Pb4NiPtO6 (C2/m)

Pb4NiPtO6 was built from Sr2PtO3 (Imm2; itself a constructed crystal) by replacing 50% of the Pt by Ni in an ordered pattern, then replacing Sr by Pb.

How was it computed?
We optimised the atoms and lattice with plane-wave r2SCAN in VASP, keeping the symmetry. We then ran SOGGA (VASP) on the result. For comparison we relaxed it with PBEsol (VASP) and the machine-learned potential PET-MAD-S 1.6.

Computing times, on virtual CPUs of a shared Intel Xeon server
Method | k-points | One run
r2SCAN (VASP) | 7×7×7 | not given
r2SCAN (GPAW) | 7×7×7 | 27 min on 8 CPUs
PBEsol (VASP) | 7×7×7 | not given
SOGGA (VASP) | 7×7×7 | not given
HSE06 (VASP) | 6×6×6 | not given
PET-MAD-S 1.6 | n/a | under 1 s on 1 CPU
PBEsol+DMFT (w2dynamics) | 6×8×8 | not given
One run is the wall time to compute the 12-atom cell from scratch, at fixed geometry with those k-points, plus any analysis of its bands, orbitals and charges, which differs between methods. HSE06 (VASP) takes its exact exchange from every second k-point along each axis. DMFT's k-points and times are for primitive cells, which can have fewer atoms, and one run covers its bands and all the iterations of its loop.

A machine-learned potential finds that this structure, once disturbed, distorts and gains at least 57 meV per atom. The properties listed below are for a state with no moment on Ni. SOGGA is a GGA for solids, which keeps the gradient expansion to second order. The density of states is a broadened average over interpolated bands, and can be 20% or more from the value at the Fermi level itself.

Where are the atoms?
Monoclinic, C2/m (No. 12), with a = 5.310 Å, b = 13.337 Å, c = 5.270 Å, β = 91.3°
O 4h (0, 0.3469, 1/2), 4g (0, 0.1455, 0), 4i (0.180, 0, 0.703)
Pb 4g (0, 0.3512, 0), 4h (0, 0.1482, 1/2)
Ni 2a (0, 0, 0)
Pt 2d (0, 1/2, 1/2)

What is known of its stability?
At 0 K, PET-MAD-S 1.6 finds it unstable, with imaginary vibration at the zone centre (down to 212i cm⁻¹).

What does the calculation predict?
Method | Formation energy (eV/atom) | Volume per atom (Å³) | Density of states within 0.4 eV of E_F (states/eV per atom)
r2SCAN | −0.952 | 15.55 | 0.15
PBEsol | −0.862 | 15.28 | 0.25
PET-MAD-S 1.6 | n/a | 15.49 | n/a
SOGGA | n/a | n/a | 0.27

It has no band gap in r2SCAN, and the states at the Fermi level are mainly O p, Ni d and Pt d. Dynamical mean-field theory (PBEsol+DMFT in w2dynamics; U = 8.9 eV and J = 0.93 eV on Ni d; a static U of 8 eV on O p) describes the paramagnet at 600 K. Such results depend on U and J, and a gap is typically 0.6 eV off. The paramagnet is an insulator, whose states are 12% Ni d just below the gap and 18% just above. It has a gap of about 0.7 eV and unscreened d moments of up to 1.8 μB.